Relaxed structures: Pm-3n Cr3Si(100) on Imma BaAg2(011)

7 cells of Cr3Si(100) on 5 of BaAg2(011), with [011] along [11-1]; the film is strained by +3.1% and −0.6% in the plane and −0.4% along its normal. The learned potential PET-MAD placed the film on the substrate, for up to three pairs of terminations. DFT then relaxed up to 6 Å on each side of the interface, with the rest of the substrate held and the rest of the film rigid, and the same atoms of each slab alone.

The interface (40 Ag, 20 Ba, 126 Cr and 42 Si atoms), relaxed in r2SCAN+rVV10:
228
Lattice="2.4748 5.7813 0 -19.7982 11.5626 0 0 0 38.4" pbc="T T F"
Ba 0.002 2.184 7.346
Ba -12.372 7.965 7.346
Ba -7.423 7.965 7.346
Ba -2.473 7.965 7.346
Ba -14.847 13.747 7.346
Ag -4.946 5.672 7.782
Ag 0.004 5.672 7.782
Ag -17.32 11.453 7.782
Ag -12.37 11.453 7.782
Ag -7.42 11.453 7.782
Ag -7.42 4.563 8.398
Ag -2.47 4.563 8.398
Ag -14.844 10.345 8.398
Ag -9.895 10.345 8.398
Ag -17.319 16.126 8.398
Ag -2.471 2.035 9.706
Ag -9.896 7.817 9.706
Ag -4.946 7.817 9.706
Ag -17.32 13.598 9.706
Ag -12.37 13.598 9.706
Ag 0.003 0.983 10.685
Ag -7.421 6.764 10.685
Ag -2.472 6.764 10.685
Ag -14.846 12.546 10.685
Ag -9.896 12.546 10.685
Ba -4.952 4.423 10.805
Ba -0.002 4.423 10.805
Ba -17.326 10.204 10.805
Ba -12.376 10.204 10.805
Ba -7.427 10.204 10.805
Ag -7.415 5.203 13.05
Ag -2.447 5.213 12.999
Ag -14.919 10.936 12.985
Ag -17.308 16.787 13.084
Ag -9.956 11.181 13.25
Ba -9.776 7.644 13.268
Ba -12.602 13.367 13.323
Ba -2.432 1.838 13.526
Ba -17.299 13.387 13.454
Ba -4.977 7.664 13.57
Ag -12.423 9.813 13.945
Ag 0.035 4.059 14.143
Ag -4.893 4.288 14.203
Ag -7.54 10.156 14.348
Ag -14.848 15.85 14.314
Ag -12.613 7.384 15.354
Ba -2.139 5.4 16.244
Ba -14.51 10.861 16.258
Ag 0.207 2.297 16.429
Ba -7.511 5.137 16.394
Ba -10.373 9.715 16.55
Ba -17.46 16.315 16.477
Ag -7.255 8.462 16.579
Ag -14.588 14.262 16.613
Ag -4.9 3.094 16.673
Ag -10.523 6.23 16.654
Ag -17.024 12.803 16.914
Ag -2.34 2.201 17.329
Ag -4.691 7.3 17.263
Ag -11.901 13.335 17.443
Si -0.2 3.627 18.99
Si -1.936 7.703 19.039
Si -7.955 10.244 18.995
Cr -4.276 4.418 19.136
Si -6.173 6.062 19.123
Cr -8.104 7.74 19.146
Si -12.217 8.579 19.06
Si -18.173 11.042 19.085
Si -13.942 12.678 19.057
Cr -15.836 14.328 19.134
Cr -13.807 15.153 19.144
Cr -0.321 1.157 19.16
Cr -0.058 6.054 19.201
Cr -10.284 6.941 19.17
Cr -6.105 8.568 19.167
Cr -3.825 9.351 19.171
Cr -14.068 10.206 19.237
Cr -12.06 11.052 19.204
Cr -9.857 11.911 19.157
Cr -18.137 13.535 19.156
Cr -2.063 5.249 19.262
Cr -8.313 5.254 20.032
Cr -10.07 9.404 20.039
Cr -16.056 11.849 20.012
Cr -17.86 16.006 20.025
Cr -2.297 2.777 20.094
Cr -4.038 6.886 20.054
Cr -11.833 13.517 20.134
Cr 0.27 2.583 21.276
Cr -4.869 2.971 21.283
Cr -0.613 4.628 21.302
Si -3.209 4.831 21.311
Cr -5.749 5.04 21.307
Si 1.073 6.493 21.295
Cr -1.5 6.695 21.309
Cr -6.631 7.12 21.294
Si -9.179 7.328 21.289
Cr -11.745 7.54 21.297
Si -4.952 8.967 21.282
Cr -7.514 9.196 21.271
Cr -12.631 9.594 21.315
Si -15.221 9.804 21.307
Cr -8.388 11.251 21.278
Si -10.941 11.452 21.303
Cr -13.515 11.658 21.309
Cr -18.642 12.074 21.29
Cr -14.411 13.718 21.283
Si -16.963 13.928 21.257
Cr -15.293 15.787 21.29
Cr -2.294 2.778 22.317
Cr -8.304 5.258 22.297
Cr -4.066 6.907 22.311
Cr -10.068 9.389 22.303
Cr -16.087 11.873 22.297
Cr -11.84 13.521 22.33
Cr -17.844 15.989 22.296
Cr -0.354 1.123 23.502
Si -0.167 3.603 23.494
Cr -4.24 4.432 23.511
Cr -2.122 5.249 23.505
Si -6.188 6.085 23.495
Cr 0.009 6.087 23.503
Cr -10.242 6.913 23.498
Cr -8.133 7.732 23.503
Si -1.945 7.734 23.495
Si -12.187 8.562 23.501
Cr -6.005 8.568 23.497
Cr -3.892 9.38 23.501
Cr -14.143 10.208 23.507
Si -7.951 10.214 23.486
Si -18.203 11.039 23.492
Cr -12.01 11.047 23.508
Cr -9.898 11.861 23.507
Si -13.97 12.691 23.495
Cr -18.02 13.522 23.49
Cr -15.915 14.337 23.494
Cr -13.783 15.171 23.506
Cr -2.296 2.778 24.608
Cr -8.307 5.255 24.608
Cr -4.064 6.907 24.608
Cr -10.074 9.385 24.608
Cr -16.084 11.863 24.608
Cr -11.842 13.514 24.608
Cr -17.852 15.992 24.608
Cr 0.27 2.572 25.72
Cr -4.864 2.987 25.721
Cr -0.622 4.638 25.721
Si -3.18 4.843 25.721
Cr -5.74 5.05 25.72
Si 1.062 6.495 25.721
Cr -1.497 6.702 25.72
Cr -6.632 7.116 25.721
Si -9.19 7.321 25.721
Cr -11.75 7.528 25.72
Si -4.948 8.973 25.721
Cr -7.507 9.18 25.72
Cr -12.642 9.594 25.721
Si -15.201 9.798 25.721
Cr -8.4 11.246 25.721
Si -10.958 11.45 25.721
Cr -13.518 11.657 25.72
Cr -18.652 12.072 25.721
Cr -14.41 13.723 25.721
Si -16.968 13.928 25.721
Cr -15.285 15.787 25.72
Cr -2.295 2.778 26.775
Cr -8.305 5.256 26.775
Cr -4.062 6.907 26.775
Cr -10.073 9.385 26.775
Cr -16.083 11.863 26.775
Cr -11.84 13.515 26.775
Cr -17.851 15.992 26.775
Cr -0.352 1.122 27.934
Si -0.172 3.604 27.903
Cr -4.237 4.433 27.943
Cr -2.12 5.252 27.934
Si -6.183 6.082 27.903
Cr 0.006 6.085 27.943
Cr -10.247 6.911 27.943
Cr -8.13 7.73 27.934
Si -1.94 7.734 27.903
Si -12.193 8.559 27.903
Cr -6.005 8.563 27.943
Cr -3.887 9.381 27.934
Cr -14.14 10.207 27.934
Si -7.95 10.211 27.903
Si -18.203 11.037 27.903
Cr -12.015 11.04 27.943
Cr -9.898 11.859 27.934
Si -13.961 12.689 27.903
Cr -18.025 13.518 27.943
Cr -15.908 14.337 27.934
Cr -13.783 15.17 27.943
Cr -2.29 2.778 29.104
Cr -8.3 5.255 29.104
Cr -4.058 6.907 29.104
Cr -10.068 9.385 29.104
Cr -16.078 11.863 29.104
Cr -11.835 13.515 29.104
Cr -17.846 15.992 29.104
Cr 0.261 2.664 30.122
Cr -4.825 2.914 30.111
Cr -0.582 4.566 30.111
Cr -5.75 5.141 30.122
Cr -1.507 6.793 30.122
Cr -6.592 7.044 30.111
Cr -11.76 7.619 30.122
Cr -7.517 9.271 30.122
Cr -12.602 9.521 30.111
Cr -8.36 11.173 30.111
Cr -13.527 11.749 30.122
Cr -18.613 11.999 30.111
Cr -14.37 13.651 30.111
Cr -15.295 15.878 30.122
Si -3.162 4.844 30.193
Si 1.081 6.495 30.193
Si -9.172 7.321 30.193
Si -4.93 8.973 30.193
Si -15.182 9.799 30.193
Si -10.94 11.451 30.193
Si -16.95 13.928 30.193
Cr -2.403 2.716 31.103
Cr 1.839 4.368 31.103
Cr -8.413 5.194 31.103
Cr -4.171 6.846 31.103
Cr -10.181 9.324 31.103
Cr -16.191 11.801 31.103
Cr -11.949 13.453 31.103

The strained slab of Pm-3n Cr3Si(100) alone (126 Cr and 42 Si atoms), relaxed in r2SCAN+rVV10:
168
Lattice="2.4748 5.7813 0 -19.7982 11.5626 0 0 0 25.6" pbc="T T F"
Si -0.183 3.609 6.736
Si -6.193 6.087 6.736
Si -1.95 7.739 6.736
Si -12.203 8.565 6.736
Si -7.96 10.216 6.736
Si -18.213 11.042 6.736
Si -13.971 12.694 6.736
Cr -0.263 1.147 6.966
Cr -4.345 4.419 6.967
Cr -2.031 5.276 6.966
Cr -0.103 6.071 6.967
Cr -10.355 6.897 6.967
Cr -8.041 7.754 6.966
Cr -6.113 8.549 6.967
Cr -3.799 9.406 6.966
Cr -14.051 10.232 6.966
Cr -12.123 11.027 6.967
Cr -9.809 11.883 6.966
Cr -18.133 13.504 6.967
Cr -15.819 14.361 6.966
Cr -13.891 15.156 6.967
Cr -2.304 2.783 7.754
Cr -8.314 5.261 7.754
Cr -4.072 6.913 7.754
Cr -10.082 9.39 7.754
Cr -16.092 11.868 7.754
Cr -11.849 13.52 7.754
Cr -17.859 15.998 7.754
Cr 0.254 2.59 9.033
Cr -4.861 2.978 9.032
Cr -0.618 4.63 9.032
Si -3.187 4.849 9.032
Cr -5.756 5.067 9.033
Si 1.055 6.5 9.032
Cr -1.514 6.719 9.033
Cr -6.628 7.108 9.032
Si -9.197 7.326 9.032
Cr -11.766 7.545 9.033
Si -4.955 8.978 9.032
Cr -7.524 9.197 9.033
Cr -12.639 9.585 9.032
Si -15.207 9.804 9.032
Cr -8.396 11.237 9.032
Si -10.965 11.456 9.032
Cr -13.534 11.674 9.033
Cr -18.649 12.063 9.032
Cr -14.406 13.715 9.032
Si -16.975 13.934 9.032
Cr -15.302 15.804 9.033
Cr -2.303 2.784 10.045
Cr -8.313 5.261 10.045
Cr -4.071 6.913 10.045
Cr -10.081 9.391 10.045
Cr -16.091 11.869 10.045
Cr -11.849 13.521 10.045
Cr -17.859 15.998 10.045
Cr -0.363 1.126 11.24
Si -0.182 3.61 11.228
Cr -4.243 4.442 11.238
Cr -2.13 5.256 11.24
Si -6.192 6.088 11.228
Cr 0 6.094 11.238
Cr -10.253 6.92 11.238
Cr -8.14 7.734 11.24
Si -1.95 7.74 11.228
Si -12.202 8.565 11.228
Cr -6.011 8.571 11.238
Cr -3.898 9.385 11.24
Cr -14.151 10.211 11.24
Si -7.96 10.217 11.228
Si -18.213 11.043 11.228
Cr -12.021 11.049 11.238
Cr -9.908 11.863 11.24
Si -13.97 12.695 11.228
Cr -18.031 13.527 11.238
Cr -15.918 14.341 11.24
Cr -13.788 15.178 11.238
Cr -2.304 2.783 12.341
Cr -8.315 5.26 12.341
Cr -4.072 6.912 12.341
Cr -10.082 9.39 12.341
Cr -16.092 11.867 12.341
Cr -11.85 13.519 12.341
Cr -17.86 15.997 12.341
Cr 0.262 2.577 13.453
Cr -4.872 2.992 13.454
Cr -0.63 4.643 13.454
Si -3.188 4.848 13.453
Cr -5.748 5.055 13.453
Si 1.054 6.5 13.453
Cr -1.505 6.707 13.453
Cr -6.64 7.121 13.454
Si -9.198 7.326 13.453
Cr -11.758 7.533 13.453
Si -4.956 8.977 13.453
Cr -7.515 9.184 13.453
Cr -12.65 9.599 13.454
Si -15.208 9.803 13.453
Cr -8.408 11.251 13.454
Si -10.966 11.455 13.453
Cr -13.525 11.662 13.453
Cr -18.66 12.077 13.454
Cr -14.418 13.728 13.454
Si -16.976 13.933 13.453
Cr -15.293 15.792 13.453
Cr -2.303 2.783 14.508
Cr -8.313 5.261 14.508
Cr -4.07 6.913 14.508
Cr -10.081 9.39 14.508
Cr -16.091 11.868 14.508
Cr -11.848 13.52 14.508
Cr -17.858 15.997 14.508
Si -0.18 3.609 15.636
Si -6.191 6.087 15.636
Si -1.948 7.739 15.636
Si -12.201 8.565 15.636
Si -7.958 10.216 15.636
Si -18.211 11.042 15.636
Si -13.968 12.694 15.636
Cr -0.36 1.127 15.667
Cr -4.245 4.438 15.675
Cr -2.128 5.257 15.667
Cr -0.002 6.09 15.675
Cr -10.255 6.916 15.675
Cr -8.138 7.735 15.667
Cr -6.013 8.568 15.675
Cr -3.895 9.386 15.667
Cr -14.148 10.212 15.667
Cr -12.023 11.045 15.675
Cr -9.905 11.864 15.667
Cr -18.033 13.523 15.675
Cr -15.915 14.342 15.667
Cr -13.79 15.175 15.675
Cr -2.298 2.783 16.837
Cr -8.308 5.261 16.837
Cr -4.065 6.912 16.837
Cr -10.076 9.39 16.837
Cr -16.086 11.868 16.837
Cr -11.843 13.52 16.837
Cr -17.853 15.997 16.837
Cr -4.833 2.919 17.844
Cr -0.59 4.571 17.844
Cr -6.6 7.049 17.844
Cr -12.61 9.527 17.844
Cr -8.368 11.178 17.844
Cr -18.621 12.004 17.844
Cr -14.378 13.656 17.844
Cr 0.253 2.669 17.855
Si -3.17 4.849 17.926
Cr -5.758 5.147 17.855
Si 1.073 6.5 17.926
Cr -1.515 6.798 17.855
Si -9.18 7.326 17.926
Cr -11.768 7.624 17.855
Si -4.937 8.978 17.926
Cr -7.525 9.276 17.855
Si -15.19 9.804 17.926
Si -10.948 11.456 17.926
Cr -13.535 11.754 17.855
Si -16.958 13.934 17.926
Cr -15.303 15.883 17.855
Cr -2.411 2.721 18.835
Cr 1.831 4.373 18.835
Cr -8.421 5.199 18.835
Cr -4.179 6.851 18.835
Cr -10.189 9.329 18.835
Cr -16.199 11.806 18.835
Cr -11.957 13.458 18.835

The interface (40 Ag, 20 Ba, 126 Cr and 42 Si atoms), relaxed in r2SCAN+rVV10:
228
Lattice="2.4748 5.7813 0 -19.7982 11.5626 0 0 0 38.4" pbc="T T F"
Ba 0.002 2.184 7.562
Ba -12.372 7.965 7.562
Ba -7.423 7.965 7.562
Ba -2.473 7.965 7.562
Ba -14.847 13.747 7.562
Ag -4.946 5.672 7.998
Ag 0.004 5.672 7.998
Ag -17.32 11.453 7.998
Ag -12.37 11.453 7.998
Ag -7.42 11.453 7.998
Ag -7.42 4.563 8.614
Ag -2.47 4.563 8.614
Ag -14.844 10.345 8.614
Ag -9.895 10.345 8.614
Ag -17.319 16.126 8.614
Ag -2.471 2.035 9.922
Ag -9.896 7.817 9.922
Ag -4.946 7.817 9.922
Ag -17.32 13.598 9.922
Ag -12.37 13.598 9.922
Ag 0.003 0.983 10.901
Ag -7.421 6.764 10.901
Ag -2.472 6.764 10.901
Ag -14.846 12.546 10.901
Ag -9.896 12.546 10.901
Ba -4.952 4.423 11.02
Ba -0.002 4.423 11.02
Ba -17.326 10.204 11.02
Ba -12.376 10.204 11.02
Ba -7.427 10.204 11.02
Ag -2.553 5.152 13.247
Ag -7.353 5.262 13.291
Ag -14.936 10.929 13.287
Ag -9.926 11.178 13.323
Ba -9.806 7.693 13.487
Ag -17.272 16.955 13.452
Ba -2.593 1.789 13.656
Ba -4.883 7.602 13.746
Ba -17.125 13.415 13.682
Ba -12.525 13.369 13.662
Ag -0.018 4.154 14.217
Ag -12.372 9.994 14.211
Ag -7.442 10.195 14.221
Ag -5.008 4.194 14.588
Ag -14.914 15.897 14.807
Ag 0.189 1.927 15.889
Ag -12.144 7.829 15.921
Ag -7.367 8.185 16.05
Ba -2.411 4.739 16.582
Ba -7.7 4.972 16.646
Ba -14.666 10.204 16.588
Ba -9.957 10.43 16.606
Ba -17.696 16.112 16.782
Ag -14.8 13.658 16.933
Ag -2.507 8.326 16.976
Ag -2.19 1.574 17.223
Ag -11.999 12.818 17.175
Ag -9.742 7.397 17.267
Ag -17.381 12.45 17.335
Ag -5.129 7.321 17.411
Cr 0.146 2.205 18.713
Cr -5.398 4.921 18.789
Cr -11.971 7.242 18.75
Cr -7.519 8.821 18.759
Cr -14.992 15.733 18.773
Cr -1.506 6.482 18.899
Cr -13.475 11.52 18.902
Si -0.552 4.387 19.605
Si -12.604 9.395 19.649
Si -8.334 11.001 19.604
Si -6.57 6.847 19.717
Si -2.34 8.56 19.705
Si -18.618 11.848 19.715
Si -14.381 13.555 19.698
Cr 1.127 6.26 19.798
Cr -3.996 6.693 19.815
Cr -9.086 7.066 19.828
Cr -4.873 8.738 19.818
Cr -10.883 11.205 19.83
Cr -16.043 11.667 19.777
Cr -11.844 13.35 19.847
Cr -16.904 13.727 19.775
Cr -2.299 2.599 19.853
Cr -3.095 4.591 19.898
Cr -8.288 5.045 19.891
Cr -10.069 9.19 19.852
Cr -15.131 9.58 19.888
Cr -17.841 15.808 19.918
Cr 0.319 2.364 20.818
Cr -11.703 7.306 20.827
Cr -7.457 8.953 20.825
Cr -15.257 15.58 20.848
Cr -5.697 4.817 20.863
Cr -1.436 6.476 20.907
Cr -13.473 11.452 20.909
Si -1.779 1.528 22.006
Cr -3.751 3.168 22.013
Cr -1.609 4.014 21.992
Cr 0.478 4.821 21.983
Si -3.586 5.663 22.028
Cr -7.629 6.481 22.002
Cr -5.526 7.305 21.989
Si -9.573 8.128 22.002
Cr -3.38 8.145 22.002
Cr -13.632 8.98 22
Cr -11.535 9.778 21.985
Si -5.342 9.771 22.02
Si -15.615 10.632 22.02
Cr -9.39 10.619 21.978
Cr -7.306 11.421 21.975
Cr -17.549 12.267 21.98
Si -11.335 12.275 22.008
Cr -15.408 13.11 21.99
Cr -13.3 13.92 22.008
Si -17.358 14.726 22.015
Cr -17.176 17.226 22.003
Cr 0.325 2.355 23.133
Cr -5.701 4.831 23.143
Cr -11.696 7.313 23.134
Cr -7.46 8.958 23.136
Cr -15.25 15.575 23.141
Cr -1.445 6.485 23.161
Cr -13.469 11.443 23.162
Cr -2.25 2.563 24.227
Si -0.566 4.42 24.226
Cr -3.125 4.627 24.226
Cr -8.26 5.041 24.227
Cr 1.117 6.278 24.226
Cr -4.017 6.693 24.227
Si -6.576 6.897 24.226
Cr -9.135 7.104 24.226
Si -2.333 8.549 24.226
Cr -4.893 8.756 24.226
Cr -10.028 9.17 24.227
Si -12.586 9.375 24.226
Cr -15.146 9.582 24.226
Si -8.344 11.027 24.226
Cr -10.903 11.234 24.226
Cr -16.038 11.648 24.227
Si -18.596 11.853 24.226
Cr -11.795 13.3 24.227
Si -14.354 13.505 24.226
Cr -16.913 13.711 24.226
Cr -17.805 15.778 24.227
Cr 0.317 2.356 25.339
Cr -5.693 4.833 25.339
Cr -1.45 6.485 25.339
Cr -11.703 7.311 25.339
Cr -7.461 8.963 25.339
Cr -13.471 11.441 25.339
Cr -15.238 15.57 25.339
Si -1.803 1.53 26.433
Cr -3.735 3.18 26.435
Cr -1.641 4.008 26.434
Cr 0.508 4.832 26.435
Si -3.571 5.66 26.433
Cr -7.651 6.486 26.434
Cr -5.502 7.309 26.435
Si -9.581 8.137 26.433
Cr -3.408 8.137 26.434
Cr -13.661 8.963 26.434
Cr -11.512 9.787 26.435
Si -5.339 9.789 26.433
Si -15.591 10.615 26.433
Cr -9.418 10.615 26.434
Cr -7.27 11.439 26.435
Cr -17.523 12.265 26.435
Si -11.349 12.267 26.433
Cr -15.429 13.093 26.434
Cr -13.28 13.917 26.435
Si -17.359 14.745 26.433
Cr -17.196 17.222 26.434
Cr 0.318 2.355 27.582
Cr -5.692 4.832 27.582
Cr -1.45 6.484 27.582
Cr -11.702 7.31 27.582
Cr -7.46 8.962 27.582
Cr -13.47 11.44 27.582
Cr -15.238 15.569 27.582
Cr -2.239 2.542 28.639
Si -0.567 4.419 28.608
Cr -3.138 4.646 28.639
Cr -8.249 5.02 28.639
Cr 1.105 6.298 28.639
Cr -4.007 6.672 28.639
Si -6.577 6.897 28.608
Cr -9.148 7.124 28.639
Si -2.335 8.549 28.608
Cr -4.905 8.776 28.639
Cr -10.017 9.15 28.639
Si -12.588 9.375 28.608
Cr -15.158 9.602 28.639
Si -8.345 11.027 28.608
Cr -10.915 11.253 28.639
Cr -16.027 11.627 28.639
Si -18.598 11.853 28.608
Cr -11.785 13.279 28.639
Si -14.355 13.504 28.608
Cr -16.926 13.731 28.639
Cr -17.795 15.757 28.639
Cr 0.316 2.355 29.913
Cr -5.694 4.833 29.913
Cr -1.451 6.484 29.913
Cr -11.704 7.31 29.913
Cr -7.461 8.962 29.913
Cr -13.472 11.44 29.913
Cr -15.239 15.569 29.913
Cr -3.659 3.193 30.676
Cr -1.72 3.989 30.678
Cr 0.583 4.845 30.676
Cr -9.67 5.671 30.676
Cr -7.731 6.467 30.678
Cr -5.427 7.323 30.676
Cr -3.488 8.119 30.678
Cr -13.741 8.945 30.678
Cr -11.437 9.801 30.676
Cr -9.498 10.597 30.678
Cr -17.448 12.278 30.676
Cr -15.508 13.074 30.678
Cr -13.205 13.93 30.676
Cr -17.276 17.204 30.678
Si -1.806 1.528 30.902
Si -3.574 5.657 30.902
Si -9.584 8.135 30.902
Si -5.342 9.787 30.902
Si -15.594 10.613 30.902
Si -11.352 12.264 30.902
Si -17.362 14.742 30.902

The strained slab of Pm-3n Cr3Si(100) alone (126 Cr and 42 Si atoms), relaxed in r2SCAN+rVV10:
168
Lattice="2.4748 5.7813 0 -19.7982 11.5626 0 0 0 25.6" pbc="T T F"
Cr -1.607 6.393 6.748
Cr -7.377 8.988 6.748
Cr -13.301 11.506 6.749
Cr 0.501 2.427 6.751
Cr -5.647 4.841 6.767
Cr -11.829 7.234 6.76
Cr -15.42 15.468 6.751
Si -0.569 4.406 7.607
Si -6.585 6.888 7.595
Si -2.329 8.529 7.596
Si -12.588 9.363 7.598
Si -8.338 11.008 7.601
Si -18.596 11.838 7.6
Si -14.353 13.489 7.608
Cr -2.267 2.558 7.773
Cr -3.118 4.612 7.778
Cr -8.267 5.021 7.772
Cr 1.138 6.253 7.774
Cr -4.045 6.671 7.775
Cr -9.124 7.082 7.771
Cr -4.865 8.741 7.777
Cr -10.051 9.157 7.775
Cr -15.127 9.556 7.773
Cr -10.878 11.223 7.779
Cr -16.056 11.64 7.773
Cr -11.806 13.28 7.778
Cr -16.896 13.7 7.778
Cr -17.822 15.757 7.778
Cr 0.312 2.339 8.779
Cr -5.694 4.817 8.793
Cr -1.446 6.47 8.775
Cr -11.697 7.296 8.786
Cr -7.461 8.947 8.776
Cr -13.475 11.423 8.777
Cr -15.231 15.556 8.779
Si -1.806 1.514 9.94
Cr -3.761 3.158 9.908
Cr -1.613 3.995 9.908
Cr 0.481 4.813 9.909
Cr -7.623 6.475 9.906
Cr -5.527 7.286 9.907
Si -9.575 8.121 9.944
Cr -3.383 8.131 9.908
Cr -13.633 8.955 9.908
Cr -11.535 9.763 9.908
Si -15.59 10.599 9.94
Cr -9.391 10.605 9.908
Cr -7.297 11.42 9.906
Cr -17.547 12.241 9.908
Cr -15.401 13.081 9.909
Cr -13.306 13.899 9.908
Cr -17.171 17.215 9.908
Si -3.564 5.645 9.954
Si -5.347 9.772 9.951
Si -11.352 12.25 9.956
Si -17.359 14.728 9.958
Cr 0.311 2.337 11.076
Cr -5.694 4.816 11.08
Cr -1.443 6.47 11.076
Cr -11.696 7.296 11.078
Cr -7.462 8.945 11.078
Cr -13.477 11.422 11.076
Cr -15.229 15.556 11.076
Cr -2.249 2.547 12.152
Si -0.565 4.404 12.152
Cr -3.125 4.611 12.151
Cr -8.259 5.025 12.152
Cr 1.118 6.262 12.151
Cr -4.017 6.677 12.152
Si -6.575 6.881 12.152
Cr -9.135 7.088 12.151
Si -2.333 8.533 12.152
Cr -4.892 8.74 12.151
Cr -10.027 9.154 12.152
Si -12.586 9.359 12.152
Cr -15.145 9.566 12.151
Si -8.343 11.011 12.152
Cr -10.902 11.218 12.151
Cr -16.037 11.632 12.152
Si -18.596 11.837 12.152
Cr -11.795 13.284 12.152
Si -14.353 13.488 12.152
Cr -16.913 13.695 12.151
Cr -17.805 15.762 12.152
Cr 0.318 2.34 13.264
Cr -5.692 4.817 13.264
Cr -1.45 6.469 13.264
Cr -11.703 7.295 13.264
Cr -7.46 8.947 13.264
Cr -13.47 11.425 13.264
Cr -15.238 15.554 13.264
Si -1.803 1.514 14.358
Cr -3.734 3.164 14.361
Cr -1.64 3.992 14.36
Cr 0.509 4.816 14.361
Si -3.57 5.644 14.358
Cr -7.65 6.47 14.36
Cr -5.502 7.293 14.361
Si -9.581 8.121 14.358
Cr -3.408 8.121 14.36
Cr -13.66 8.947 14.36
Cr -11.512 9.771 14.361
Si -5.338 9.773 14.358
Si -15.591 10.599 14.358
Cr -9.418 10.599 14.36
Cr -7.269 11.423 14.361
Cr -17.522 12.249 14.361
Si -11.348 12.251 14.358
Cr -15.428 13.077 14.36
Cr -13.28 13.901 14.361
Si -17.358 14.728 14.358
Cr -17.196 17.206 14.36
Cr 0.319 2.339 15.508
Cr -5.692 4.816 15.508
Cr -1.449 6.468 15.508
Cr -11.702 7.294 15.508
Cr -7.459 8.946 15.508
Cr -13.469 11.424 15.508
Cr -15.237 15.553 15.508
Si -0.567 4.403 16.533
Si -6.577 6.881 16.533
Si -2.334 8.533 16.533
Si -12.587 9.359 16.533
Si -8.345 11.011 16.533
Si -18.597 11.836 16.533
Si -14.355 13.488 16.533
Cr -2.238 2.526 16.564
Cr -3.137 4.63 16.564
Cr -8.248 5.004 16.564
Cr 1.106 6.282 16.564
Cr -4.006 6.656 16.564
Cr -9.147 7.108 16.564
Cr -4.905 8.76 16.564
Cr -10.016 9.134 16.564
Cr -15.157 9.586 16.564
Cr -10.915 11.237 16.564
Cr -16.026 11.611 16.564
Cr -11.784 13.263 16.564
Cr -16.925 13.715 16.564
Cr -17.794 15.741 16.564
Cr 0.317 2.339 17.839
Cr -5.693 4.816 17.839
Cr -1.451 6.468 17.839
Cr -11.703 7.294 17.839
Cr -7.461 8.946 17.839
Cr -13.471 11.424 17.839
Cr -15.239 15.553 17.839
Cr -3.659 3.177 18.602
Cr -1.72 3.973 18.604
Cr 0.584 4.829 18.602
Cr -9.669 5.655 18.602
Cr -7.73 6.451 18.604
Cr -5.427 7.307 18.602
Cr -3.487 8.103 18.604
Cr -13.74 8.929 18.604
Cr -11.437 9.784 18.602
Cr -9.498 10.581 18.604
Cr -17.447 12.262 18.602
Cr -15.508 13.058 18.604
Cr -13.204 13.914 18.602
Cr -17.276 17.188 18.604
Si -1.806 1.512 18.827
Si -3.574 5.641 18.827
Si -9.584 8.119 18.827
Si -5.341 9.771 18.827
Si -15.594 10.597 18.827
Si -11.351 12.248 18.827
Si -17.361 14.726 18.827
